Relaxed point defects in Ag3PTe4 (Pmn21)

Each is one defect in a periodic cell, named by the atoms that it adds and removes. Nearby atoms may have rearranged, and its site needn't be the most stable one. Unless it was free, the lattice is the bulk crystal's, which may come from another functional.

One P vacancy (Ag18P5Te24, charge +1), loosely relaxed in r2SCAN+rVV10:
47
Lattice="0 7.5831 -7.2428 8.6513 0 -7.2428 -8.6513 -7.5831 -7.2428" pbc="T T T"
Ag 2.136 1.678 -18.737
P -0.121 -1.357 -18.416
Te -0.062 0.89 -17.355
Ag -2.512 -2.536 -15.104
Ag 2.171 -1.863 -15.058
Ag 6.573 5.109 -14.972
P -4.159 1.429 -14.684
P 4.459 1.37 -14.725
Ag 0.424 0.577 -14.519
Ag 0.306 -6.301 -14.4
Te -1.924 2.363 -14.028
Te -2.197 -5.008 -13.925
Te -3.925 -0.807 -13.606
Te 2.437 2.332 -13.517
Ag 2.548 5.065 -13.549
Te 0.085 -1.978 -13.337
Ag 6.303 2.145 -11.264
Ag -2.085 -5.09 -11.151
Ag 4.208 -0.683 -11.212
Ag -1.733 2.448 -11.239
Ag -6.649 -5.327 -11.06
Te 1.53 -1.691 -10.952
Ag 4.041 6.304 -10.969
Ag -4.524 -0.986 -10.793
Te 6.477 4.924 -10.547
Te -6.709 -2.577 -10.401
Ag 1.119 2.445 -10.415
Te -2.311 -2.499 -10.264
Te -0.383 0.199 -10.104
Te -4.201 1.673 -9.979
Te 3.936 1.772 -9.96
Te 1.74 5.066 -10.019
Te -4.295 -6.213 -9.949
Ag -2.018 -2.607 -7.582
Ag 0.188 1.224 -7.603
P 4.366 1.41 -7.475
Ag 2.633 5.281 -7.265
Te -6.128 -4.701 -6.652
Te -4.119 -0.964 -6.705
Te -2.14 2.536 -6.708
Te 2.348 2.597 -6.554
Te 4.69 -0.853 -6.484
Te 0.122 6.187 -6.427
Te 0.061 -1.307 -6.298
P -0.198 -1.259 -3.806
Te -2.295 -2.461 -3.195
Te -0.206 0.987 -2.796

One P vacancy (Ag18P5Te24, charge -1), loosely relaxed in r2SCAN+rVV10:
47
Lattice="0 7.5831 -7.2428 8.6513 0 -7.2428 -8.6513 -7.5831 -7.2428" pbc="T T T"
Ag 2.141 2.177 -18.561
P -0.021 -1.271 -18.504
Te -0.045 0.98 -17.412
Ag -1.73 -1.911 -15.203
Ag 1.923 -1.819 -15.147
P 4.351 1.289 -14.689
Ag 6.459 5.127 -14.731
Ag 0.062 0.319 -14.606
P -4.27 1.392 -14.558
Ag 0.026 -6.038 -14.24
Te -2.328 -4.579 -14.001
Te -4.039 -0.983 -13.905
Te -2.013 2.287 -13.894
Te 2.18 2.321 -13.913
Te 0.03 -2.28 -13.252
Ag -1.944 -4.864 -11.282
Ag -4.372 -0.937 -11.084
Ag 1.467 2.213 -11.101
Ag 6.447 2.219 -11.094
Ag -1.627 2.32 -11.109
Ag -6.571 -5.374 -11.028
Ag 4.302 -0.944 -10.898
Ag 4.12 6.628 -10.918
Te 6.568 5.087 -10.576
Te -6.6 -2.519 -10.517
Te -2.088 5.028 -10.252
Te 1.965 4.906 -10.21
Te -2.079 -2.21 -10.099
Te 1.926 -2.195 -10.088
Te -0.03 -0.108 -10.087
Te -4.16 1.63 -9.968
Te -4.148 -5.97 -9.852
Te 4.036 1.673 -9.888
Ag 0.007 1.052 -7.593
Ag -2.29 -2.609 -7.378
Ag 2.256 -2.595 -7.38
P 4.292 1.376 -7.377
Ag 2.378 5.126 -7.444
Te -6.324 -4.514 -6.63
Te -2.241 2.456 -6.602
Te 2.179 2.476 -6.563
Te -4.427 -0.997 -6.529
Te 4.34 -0.94 -6.482
Te 0.065 6.417 -6.495
Te -0.035 -1.44 -6.21
P -0.034 -1.34 -3.733
Te -0.089 0.908 -2.678

One P vacancy (Ag18P5Te24, charge -3), relaxed in r2SCAN+rVV10:
47
Lattice="0 7.5831 -7.2428 8.6513 0 -7.2428 -8.6513 -7.5831 -7.2428" pbc="T T T"
P -0.011 -1.248 -18.458
Ag 2.3 2.326 -18.46
Te 0.071 1.02 -17.415
Ag -2.036 -1.783 -15.165
Ag 2.068 -1.986 -15.066
Ag 0.073 0.117 -14.736
Ag 6.296 5.143 -14.73
P 4.356 1.406 -14.578
P -4.184 1.485 -14.58
Ag 0.106 -6.129 -14.388
Te -2.136 -4.53 -14.003
Te -4.224 -0.854 -13.772
Te -1.729 2.215 -13.714
Te 1.391 2.285 -13.369
Te -0.07 -2.358 -13.349
Ag -1.878 -4.856 -11.259
Ag 6.464 2.379 -11.188
Ag 4.153 6.844 -11.163
Ag 4.227 -1.15 -10.929
Ag -4.366 -1.058 -10.888
Ag -1.462 2.276 -10.83
Ag 1.456 2.35 -10.576
Te 6.51 5.217 -10.556
Te -6.64 -2.596 -10.493
Te 0.008 -0.312 -10.393
Te -2.007 5.046 -10.267
Te 2.041 5.142 -10.196
Te 1.976 -2.515 -10.042
Te -2.064 -2.311 -9.964
Te 4.104 1.509 -9.972
Te -4.156 -5.856 -9.921
Te -4.047 1.531 -9.875
Ag 0.094 1.231 -8.161
P 4.364 1.321 -7.449
Ag 2.3 5.229 -7.425
Ag 1.753 -2.893 -7.346
Ag -2.141 -2.713 -7.218
Te 2.216 2.496 -6.757
Te -6.217 -4.701 -6.655
Te 4.052 -1.038 -6.682
Te -2.067 2.461 -6.717
Te -4.335 -0.987 -6.545
Te -0.047 6.366 -6.451
Te -0.087 -1.057 -6.259
Ag 2.105 2.168 -4.007
P -0.015 -1.224 -3.78
Te -0.085 1.036 -2.748

One P vacancy (Ag18P5Te24, charge -2, atomic moments summing to 0.6 μB), loosely relaxed in r2SCAN+rVV10:
47
Lattice="0 7.5831 -7.2428 8.6513 0 -7.2428 -8.6513 -7.5831 -7.2428" pbc="T T T"
Ag 2.358 1.656 -18.635
P -0.05 -1.354 -18.464
Te -0.034 0.955 -17.517
Ag -1.451 -1.85 -15.062
Ag 1.64 -1.723 -15.004
Ag 6.398 5.143 -14.778
Ag 0.058 0.629 -14.694
P 4.34 1.306 -14.69
P -4.256 1.333 -14.611
Ag 0.156 -6.241 -14.315
Te -2.056 2.394 -13.985
Te -2.103 -4.607 -13.929
Te -3.92 -1.013 -13.892
Te 2.169 2.426 -13.94
Te 4.097 -0.96 -13.755
Te 0.061 -2.608 -12.968
Ag -1.519 2.416 -11.261
Ag -2.109 -5.001 -11.186
Ag 1.426 2.247 -11.156
Ag -4.438 -0.902 -11.104
Ag 6.442 2.212 -11.122
Ag -6.62 -5.255 -11.002
Ag 4.174 6.401 -10.969
Ag 4.338 -0.73 -10.923
Te -6.601 -2.463 -10.362
Te 6.593 5.011 -10.399
Te -2.308 -2.408 -10.159
Te 1.88 -1.85 -10.185
Te 1.937 4.89 -10.232
Te -0.023 0.226 -9.99
Te -3.991 1.63 -9.963
Te -4.27 -6.202 -9.893
Te 4.045 1.853 -9.875
Ag -2.461 -2.479 -7.464
Ag 2.148 -2.51 -7.516
Ag 2.489 5.183 -7.491
Ag 0.09 1.137 -7.351
P 4.372 1.391 -7.382
Te 4.267 -0.974 -6.557
Te -2.254 2.481 -6.601
Te -6.313 -4.576 -6.528
Te 2.3 2.556 -6.51
Te 0.073 6.225 -6.462
Te -0.135 -1.45 -6.259
P -0.052 -1.316 -3.767
Te -2.125 -2.489 -3.049
Te -0.101 0.926 -2.706

One P vacancy (Ag18P5Te24, atomic moments summing to 0.7 μB), loosely relaxed in r2SCAN+rVV10:
47
Lattice="0 7.5831 -7.2428 8.6513 0 -7.2428 -8.6513 -7.5831 -7.2428" pbc="T T T"
Ag 2.16 2.143 -18.573
P -0.037 -1.258 -18.453
Te -0.012 0.989 -17.358
Ag -1.778 -1.894 -15.067
Ag 1.996 -1.841 -15.068
P 4.377 1.326 -14.678
Ag 6.44 5.207 -14.738
Ag 0.114 0.297 -14.552
P -4.234 1.367 -14.585
Ag 0.123 -6.074 -14.343
Te -2.263 -4.639 -13.98
Te -4.104 -0.988 -13.858
Te -1.999 2.266 -13.872
Te 2.216 2.32 -13.822
Te 0.088 -2.372 -13.204
Ag -1.976 -4.931 -11.252
Ag -6.601 -5.35 -11.054
Ag -1.618 2.331 -11.064
Ag 6.454 2.318 -11.091
Ag -4.436 -0.968 -11.048
Ag 4.321 -0.911 -10.968
Ag 1.423 2.262 -10.956
Ag 4.117 6.626 -11.024
Te 6.554 5.144 -10.476
Te -6.647 -2.534 -10.436
Te -2.101 5.031 -10.257
Te -2.116 -2.231 -10.157
Te 1.903 -2.1 -10.197
Te 1.946 4.949 -10.222
Te -0.109 -0.051 -10.061
Te -4.144 1.601 -9.952
Te -4.183 -5.995 -9.883
Te 4.05 1.667 -9.901
Ag -0.019 1.14 -7.584
Ag 2.141 -2.667 -7.476
Ag 2.333 5.144 -7.459
Ag -2.271 -2.674 -7.436
P 4.286 1.379 -7.398
Te -6.226 -4.569 -6.636
Te -4.343 -0.979 -6.558
Te 4.222 -0.968 -6.595
Te -2.245 2.539 -6.598
Te 2.194 2.509 -6.577
Te 0.047 6.406 -6.45
Te -0.077 -1.386 -6.249
P -0.061 -1.339 -3.765
Te -0.114 0.913 -2.721

One P vacancy (Ag18P5Te24, charge +2, atomic moments summing to 0.7 μB), relaxed in r2SCAN+rVV10:
47
Lattice="0 7.5831 -7.2428 8.6513 0 -7.2428 -8.6513 -7.5831 -7.2428" pbc="T T T"
Ag 2.282 1.636 -18.608
P -0.063 -1.36 -18.312
Te 0.058 0.885 -17.248
Ag -2.096 -2.486 -14.848
Ag 2.055 -1.951 -14.847
Ag 6.359 5.24 -14.794
P -4.21 1.325 -14.661
P 4.384 1.383 -14.731
Ag 0.308 -6.371 -14.45
Ag 0.223 0.284 -14.428
Te -1.999 2.315 -14.032
Te 2.218 2.465 -13.968
Te -2.172 -5.077 -13.794
Te -4.107 -0.978 -13.735
Te 0.142 -2.144 -12.91
Ag -1.682 2.53 -11.286
Ag 6.431 2.286 -11.16
Ag 1.337 2.365 -11.193
Ag -6.596 -5.263 -11.054
Ag 4.432 -0.603 -11.064
Ag 4.156 6.438 -11.094
Ag -1.983 -5.092 -11.008
Ag -4.496 -1.057 -10.943
Te 1.742 -1.555 -10.515
Te 6.536 5.025 -10.352
Te -2.206 -2.412 -10.288
Te -6.675 -2.582 -10.227
Te 1.924 4.965 -10.238
Te -0.236 0.398 -9.968
Te -4.021 1.537 -9.982
Te -4.268 -6.179 -9.938
Te 4.044 1.897 -9.887
Ag 2.094 -2.487 -7.674
Ag -2.222 -2.623 -7.575
Ag 2.343 5.305 -7.519
Ag 0.074 1.266 -7.363
P 4.299 1.479 -7.418
Te 4.19 -0.896 -6.687
Te -6.139 -4.811 -6.58
Te -4.245 -0.926 -6.601
Te -2.272 2.618 -6.632
Te 2.289 2.697 -6.529
Te -0.12 -1.331 -6.297
Te -0.008 6.193 -6.324
P -0.066 -1.299 -3.793
Te -2.15 -2.446 -3.054
Te -0.099 0.965 -2.805
